Relaxed structures: amorphous Y45Hf29Zr26 oxide

A learned potential made each cell by melting and quenching, and DFT then relaxed it at 0 K.

A cell of the glass, with its volume free (Hf11O64Y16Zr9), relaxed in r2SCAN+rVV10:
100
Lattice="11.0899 0 0 0 11.0899 0 0 0 11.0899" pbc="T T T"
O 10.9 10.991 0.062
Zr 3.903 9.37 0.256
O 1.3 2.221 0.596
Y 3.609 2.049 0.868
Y 8.823 7.093 0.931
O 2.735 10.993 0.925
O 9.432 2.158 1.11
Hf 10.871 3.582 1.23
O 6.555 6.686 1.219
Y 2.998 5.726 1.45
Y 7.308 0.226 1.608
O 5.139 0.629 1.84
O 9.788 5.256 1.853
O 3.993 3.851 2.143
Y 0.646 0.427 2.186
O 1.224 4.671 2.182
O 7.388 9.16 2.279
O 4.221 9.004 2.356
O 1.307 7.148 2.588
O 7.327 2.075 2.865
O 9.746 7.798 2.868
O 2.632 1.478 3.006
O 9.521 11.067 2.982
O 11.082 2.407 3.142
Zr 3.785 10.942 3.075
Y 6.024 7.362 3.171
O 3.932 6.593 3.284
O 1.938 9.976 3.311
Hf 10.792 6.08 3.377
Y 5.785 3.428 3.544
Zr 9.119 1.969 3.705
O 6.833 5.284 3.65
Hf 2.595 8.088 3.657
Y 2.158 3.465 3.767
Hf 8.708 9.331 3.827
O 9.205 3.963 4.298
O 7.289 10.689 4.614
O 4.553 0.453 4.85
O 0.93 5.066 4.798
O 7.521 7.722 4.927
O 4.043 3.203 5.055
O 9.725 6.351 5.22
Hf 7.924 5.238 5.367
O 2.075 7.861 5.539
O 9.898 9.44 5.516
O 1.477 2.434 5.663
O 6.741 3.212 5.67
O 4.845 8.79 5.729
O 9.446 1.637 5.769
Y 10.743 3.556 5.912
Hf 3.049 1.292 6.033
O 5.787 5.639 6.03
Hf 5.972 10.526 6.026
O 1.761 10.884 6.055
Zr 4.9 3.934 6.726
Y 1.428 6.102 6.698
Hf 9.213 7.917 6.67
Zr 6.067 7.472 6.783
O 8.849 4.105 7.006
Y 10.746 10.978 7.01
O 7.198 9.163 7.091
Y 2.805 9.258 7.1
Zr 7.977 2.26 7.301
O 7.873 6.521 7.342
O 4.133 10.986 7.366
O 3.391 5.174 7.487
O 6.565 0.624 7.607
O 3.67 2.425 7.605
O 10.687 6.922 7.66
O 0.473 4.381 7.789
O 6.097 3.04 8.209
O 9.687 9.239 8.227
O 9.092 0.779 8.268
O 2.189 7.432 8.369
O 1.186 10.083 8.427
O 5.14 7.509 8.566
Zr 4.863 1.158 8.896
Y 9.651 5.218 8.944
O 0.369 1.426 8.999
Y 7.787 10.097 9.037
Hf 3.539 6.221 9.222
O 8.398 2.963 9.31
Y 1.568 3.263 9.299
Y 0.289 8.22 9.362
O 5.268 5.122 9.704
O 3.041 1.473 9.825
Zr 6.665 3.718 10.044
O 5.016 10.449 10.038
Zr 1.525 0.065 10.153
Hf 9.705 1.538 10.221
O 10.668 3.701 10.322
O 7.785 5.458 10.33
O 7.604 8.316 10.311
O 2.525 4.986 10.428
Hf 6.269 6.882 10.381
O 10.277 6.792 10.464
O 2.136 9.091 10.544
O 8.073 0.381 10.697
O 5.503 2.243 10.693
O 4.179 7.276 11.025

A cell of the glass, with its volume free (Hf10O64Y16Zr10), relaxed in r2SCAN+rVV10:
100
Lattice="10.9255 0 0 0 10.9255 0 0 0 10.9255" pbc="T T T"
O 6.431 5.215 0.015
O 1.307 7.498 0.393
O 8.793 0.04 0.639
O 8.668 3.858 0.563
O 6.872 1.93 0.7
Zr 10.676 3.863 0.709
O 8.047 7.667 0.816
O 10.413 9.138 0.759
O 3.991 10.565 1.22
O 1.429 10.862 1.237
O 10.425 1.904 1.264
Y 4.74 4.87 1.359
Zr 5.349 1.02 1.608
O 10.232 5.815 1.592
O 6.546 10.116 1.798
Zr 8.565 1.789 1.914
Y 7.867 5.457 1.928
Zr 4.801 8.605 1.946
Hf 8.667 9.331 1.927
O 4.119 2.657 1.977
Y 1.656 6.018 1.99
Hf 1.202 9.17 2.134
Y 1.94 1.803 2.217
O 2.893 8.003 2.295
O 0.899 3.887 2.427
O 5.619 6.789 2.354
O 8.898 3.44 3.129
O 6.093 4.246 3.161
O 3.347 5.088 3.213
O 8.734 0.24 3.252
O 10.408 8.972 3.277
O 5.935 1.363 3.505
O 7.803 8.479 3.654
O 0.493 1.59 3.765
O 1.917 10.2 3.817
O 4.877 9.468 3.892
O 8.077 5.892 4.026
Hf 4.848 3.039 4.135
O 1.08 6.563 4.055
Hf 10.662 3.357 4.21
Y 6.916 10.394 4.294
O 3.241 1.72 4.473
Y 6.232 6.91 4.527
Y 9.82 7.078 4.539
Y 10.567 10.798 4.743
Hf 2.565 5.561 4.947
Zr 3.573 10.605 4.91
O 1.422 3.898 5.255
Y 7.942 4.007 5.394
O 9.454 2.178 5.458
O 10.031 4.908 5.451
O 3.817 4.04 5.706
O 4.071 6.606 5.778
O 5.904 2.799 5.948
O 5.622 0.055 6.126
O 8.627 9.976 6.119
O 6.519 5.441 6.206
O 6.117 8.368 6.164
O 0.377 9.249 6.333
O 3.064 9.289 6.32
O 0.915 0.942 6.397
Zr 2.297 2.513 6.456
O 9.363 7.152 6.648
O 3.4 0.789 7.022
Hf 5.056 4.725 7.243
Hf 4.365 8 7.233
Hf 6.952 9.823 7.276
Hf 1.674 10.371 7.539
Hf 5.345 1.6 7.613
Y 9.778 1.804 7.57
Zr 9.849 8.809 7.631
O 8.782 3.856 7.676
Y 10.343 5.417 7.676
O 7.29 0.874 7.844
O 0.812 3.063 7.923
O 1.979 5.559 7.988
O 3.589 3.133 8.083
O 4.924 6.386 8.423
O 6.111 3.494 8.517
O 5.457 9.175 8.54
O 10.517 10.671 8.455
O 2.844 8.475 8.668
O 0.119 7.535 8.799
O 8.092 9.094 8.869
O 1.989 0.007 9.408
Zr 2.074 3.803 9.371
O 8.541 5.929 9.368
Zr 2.051 6.879 9.537
O 5.229 0.85 9.583
O 8.963 2.086 9.637
Zr 7.835 3.994 9.55
Y 6.58 7.277 9.899
Y 7.45 0.487 9.984
O 0.311 5.007 9.99
Y 3.904 10.067 9.987
Y 0 0.314 10.612
O 2.948 5.271 10.794
Y 10.001 7.151 10.753
O 1.471 2.678 10.884
O 4.841 8.185 10.916

A cell of the glass, with its volume free (Hf10O62Y16Zr9), relaxed in r2SCAN+rVV10:
97
Lattice="10.9121 0 0 0 10.9121 0 0 0 10.9121" pbc="T T T"
O 7.036 4.308 0.089
O 9.73 3.414 0.34
O 5.253 6.454 0.296
O 8.015 6.873 0.309
Y 7.769 2.314 0.617
O 0.2 8.673 0.689
O 3.222 0.385 0.789
O 8.304 9.137 1.027
O 5.343 9.231 0.99
Zr 5.232 4.471 1.208
O 7.001 0.426 1.321
O 9.84 0.977 1.257
Y 1.122 6.854 1.406
Y 1.176 10.627 1.35
Y 8.835 5.255 1.524
O 2.696 8.586 1.737
Y 6.635 7.665 1.876
Y 4.936 0.404 2.016
O 5.868 2.663 2.212
Hf 10.52 2.568 2.278
O 1.443 1.901 2.489
O 0.053 4.665 2.527
O 8.536 3.272 2.624
O 6.512 5.444 2.595
Y 8.658 10.55 2.631
O 3.851 4.59 2.738
O 4.714 7.387 3.054
O 9.11 6.806 3.206
O 10.89 10.032 3.186
O 1.621 6.946 3.638
O 7.174 9.025 3.626
Zr 3.128 8.364 3.8
Hf 7.127 2.786 3.904
Y 2.442 3.183 3.929
O 4.07 10.274 3.936
O 7.045 0.859 4.016
O 10.014 1.505 4.145
Hf 4.984 5.694 4.157
Y 10.795 5.897 4.392
Zr 8.142 7.688 4.807
Hf 0.059 10.574 5.046
O 3.973 1.952 5.069
O 5.97 3.916 5.101
O 6.798 6.211 5.058
Y 6.015 10.254 5.203
O 3.551 4.593 5.272
O 0.722 4.064 5.381
O 3.995 7.159 5.435
O 1.314 1.374 5.48
O 9.511 9.128 5.466
O 8.572 3.387 5.556
O 1.802 9.571 5.574
Hf 10.4 2.499 6.045
O 9.176 6.219 6.014
Zr 3.046 0.395 6.114
O 6.877 8.542 6.328
O 0.713 7.243 6.381
Hf 7.484 4.893 6.527
Hf 4.501 3.321 6.569
Y 2.323 5.806 6.557
O 4.328 9.739 6.696
O 10.03 0.5 6.831
O 6.977 0.211 6.984
Zr 5.096 7.88 7.343
Y 8.543 9.698 7.388
O 6.279 3.508 7.544
O 6.053 6.083 7.531
O 4.001 1.614 7.661
Hf 10.191 6.703 7.746
Hf 1.824 8.829 7.748
O 3.357 4.362 7.847
O 1.955 10.867 7.833
O 3.159 7.31 7.968
O 10.43 2.836 8.063
O 8.787 5.042 8.336
Y 6.266 1.565 8.408
O 0.774 5.458 8.375
O 8.568 7.628 8.596
O 0.129 8.405 8.649
Y 10.22 0.927 9.214
O 5.648 8.29 9.271
O 9.015 9.987 9.519
Zr 3.086 0.461 9.641
O 8.001 1.407 9.621
Hf 10.437 4.282 9.573
Y 6.91 6.1 9.568
O 2.936 9.322 9.589
Zr 2.713 4.742 9.721
O 5.166 0.487 9.928
O 1.286 3.58 10.238
O 1.117 0.6 10.258
Zr 9.529 8.211 10.525
Y 6.89 10.102 10.452
O 4.159 3.731 10.583
O 10.39 6.101 10.748
O 2.615 6.462 10.826
Zr 3.962 8.099 10.905

A cell of the glass, with its volume free (Hf11O64Y16Zr9), relaxed in r2SCAN+rVV10:
100
Lattice="10.8499 0 0 0 10.8499 0 0 0 10.8499" pbc="T T T"
Zr 10.1 8.844 0.005
O 3.759 4.321 0.229
Y 3.11 6.753 0.415
Y 10.099 1.65 0.727
O 3.981 1.591 0.908
Zr 2.383 2.956 0.878
Hf 6.897 10.358 0.869
O 6.392 3.443 1.011
O 0.931 9.33 1.077
O 7.411 6.052 1.179
Zr 2.755 10.376 1.287
O 9.115 3.532 1.38
O 8.964 10.471 1.353
O 1.358 1.11 1.494
O 4.955 6.863 1.459
O 9.917 7.345 1.527
O 1.615 6.008 1.736
O 6.92 8.514 1.707
Zr 10.334 5.239 1.809
O 4.988 10.333 1.926
O 3.073 8.474 2.116
O 0.8 3.567 2.152
Y 5.784 5.102 2.429
O 7.11 0.94 2.543
Zr 5.124 8.433 2.836
Y 0.851 8.023 2.921
O 3.019 2.834 2.993
O 10.003 1.483 3.187
Y 4.809 1.317 3.255
Y 8.202 2.953 3.318
Y 8.205 7.317 3.262
O 2.71 0.155 3.422
O 8.679 5.098 3.408
Hf 8.652 10.604 3.392
Hf 1.256 1.765 3.529
Y 2.122 4.877 3.653
O 0.166 6.04 3.733
O 9.774 8.957 3.685
O 6.043 3.191 3.838
O 6.113 6.896 3.844
O 7.078 9.426 4.035
O 4.265 5.152 4.195
O 4.234 8.818 4.662
O 0.929 3.441 4.97
O 0.994 0.68 5.219
O 1.236 8.688 5.157
O 8.955 0.164 5.309
O 4.681 0.412 5.348
Y 9.951 5.101 5.428
Zr 2.654 10.067 5.45
O 8.927 3.123 5.578
Hf 5.286 3.94 5.56
O 2.198 5.872 5.717
Y 4.224 6.903 5.723
O 8.988 7.044 5.717
Y 9.969 9.105 5.937
O 3.513 2.821 5.984
Y 6.239 9.619 6.023
Hf 10.197 1.547 6.187
O 6.824 4.984 6.363
O 6.086 2.429 6.684
Hf 2.102 4.157 6.756
O 5.899 7.618 6.882
O 4.207 4.995 7.064
O 3.175 8.474 7.087
Hf 4.431 1.356 7.188
O 8.093 8.984 7.237
O 0.365 5.289 7.292
Zr 7.668 6.793 7.327
O 2.771 0.142 7.379
O 10.563 10.725 7.397
O 8.56 1.512 7.493
O 0.673 2.613 7.549
Hf 7.749 3.303 7.537
O 8.901 4.918 7.876
Y 1.461 7.189 7.945
O 5.41 10.567 7.925
Y 8.502 10.591 8.677
Y 1.154 0.756 8.85
O 2.275 4.925 8.765
O 4.094 2.491 8.922
Hf 3.902 9.393 8.879
Zr 10.729 4.122 8.98
Hf 4.345 4.686 9.04
O 10.664 8.184 9.044
O 6.334 3.772 9.139
O 7.603 6.591 9.326
O 9.142 2.948 9.497
O 2.651 7.927 9.567
O 4.962 6.382 9.748
O 10.272 0.022 10.037
O 2.816 10.61 10.061
O 6.866 0.894 10.245
O 0.981 2.646 10.251
O 7.976 9.084 10.327
O 5.278 9.105 10.362
Zr 5.497 2.304 10.549
Y 7.996 4.591 10.511
O 10.335 5.258 10.571
Hf 6.491 7.448 10.746

A cell of the glass, with its volume free (Hf10O64Y16Zr10), relaxed in r2SCAN+rVV10:
100
Lattice="10.8698 0 0 0 10.8698 0 0 0 10.8698" pbc="T T T"
O 9.111 3.153 0.109
O 0.73 2.11 0.211
O 3.011 9.426 0.211
O 3.134 4.852 0.3
O 5.789 5.209 0.32
Y 9.756 9.542 0.277
O 6.389 2.493 0.61
O 0.35 4.821 0.564
O 9.3 7.407 0.566
O 5.873 8.064 0.586
Hf 4.935 9.81 0.692
O 8.982 0.588 0.83
Hf 7.51 4.326 0.833
Y 1.752 0.307 1.028
O 3.973 0.907 1.24
Hf 1.88 6.014 1.425
Y 4.427 3.322 1.472
Zr 10.405 3.202 1.66
O 0.39 9.722 1.964
Zr 7.57 1.256 2.081
O 6.288 10.538 2.205
O 7.713 5.924 2.283
O 3.368 6.822 2.438
Y 5.544 6.849 2.397
O 8.278 3.163 2.504
Zr 9.459 7.071 2.606
O 4.206 9.287 2.686
O 0.354 1.643 2.802
O 10.014 4.905 2.847
O 0.654 7.024 2.795
O 1.781 4.493 2.889
O 5.281 4.687 3.011
O 8.917 8.931 3.134
Hf 4.37 0.406 3.205
O 3.444 2.403 3.381
O 5.979 1.812 3.532
O 2.296 10.83 3.487
Zr 10.442 10.427 3.645
O 8.648 0.585 3.789
Y 2.425 8.436 3.766
Y 8.156 4.669 4.29
Hf 0.535 5.32 4.35
Zr 1.768 1.834 4.357
O 6.18 7.727 4.408
Y 3.714 4.68 4.505
Y 7.186 9.688 4.482
O 9.649 6.583 4.682
O 2.253 6.399 4.848
O 5.093 10.735 5.045
O 0.193 9.104 5.135
O 0.139 0.87 5.267
O 10.119 3.838 5.263
O 1.811 3.599 5.499
Zr 5.931 1.897 5.58
O 7.464 3.147 5.742
O 4.585 3.29 5.901
O 2.707 0.837 6.027
Y 9.133 1.716 5.972
O 3.133 8.65 5.969
O 7.38 0.431 6.119
O 7.5 5.819 6.091
O 4.391 6.136 6.295
Zr 6.083 7.178 6.411
O 8.291 8.742 6.365
O 0.515 5.909 6.486
Zr 9.986 7.618 6.488
Hf 4.177 10.168 6.831
Hf 2.471 6.767 6.906
Y 0.92 10.513 6.98
Zr 0.373 3.905 7.099
O 5.885 9.143 7.297
Y 3.28 2.514 7.429
O 5.079 1.142 7.526
O 9.68 0.121 7.625
O 0.891 8.236 7.642
O 9.446 3.076 7.745
Y 7.792 4.632 7.894
O 2.647 4.695 7.938
Hf 7.707 10.264 7.904
O 1.111 2.218 8.116
O 9.363 6.817 8.297
O 2.778 10.229 8.272
O 6.281 6.429 8.403
O 6.07 3.648 8.639
O 3.303 7.285 8.727
O 7.659 1.21 8.892
O 0.197 4.732 8.91
Y 4.562 5.255 9.244
Y 9.84 1.621 9.467
Hf 5.78 1.772 9.479
Zr 2.043 8.721 9.494
O 8.26 9.232 9.515
O 3.862 2.681 9.711
O 5.61 10.684 9.938
Y 1.766 3.629 9.958
Hf 10.278 6.131 10.003
Y 7.306 7.365 10.033
O 0.547 10.263 9.99
O 8.325 5.355 10.149
O 1.064 7.217 10.647
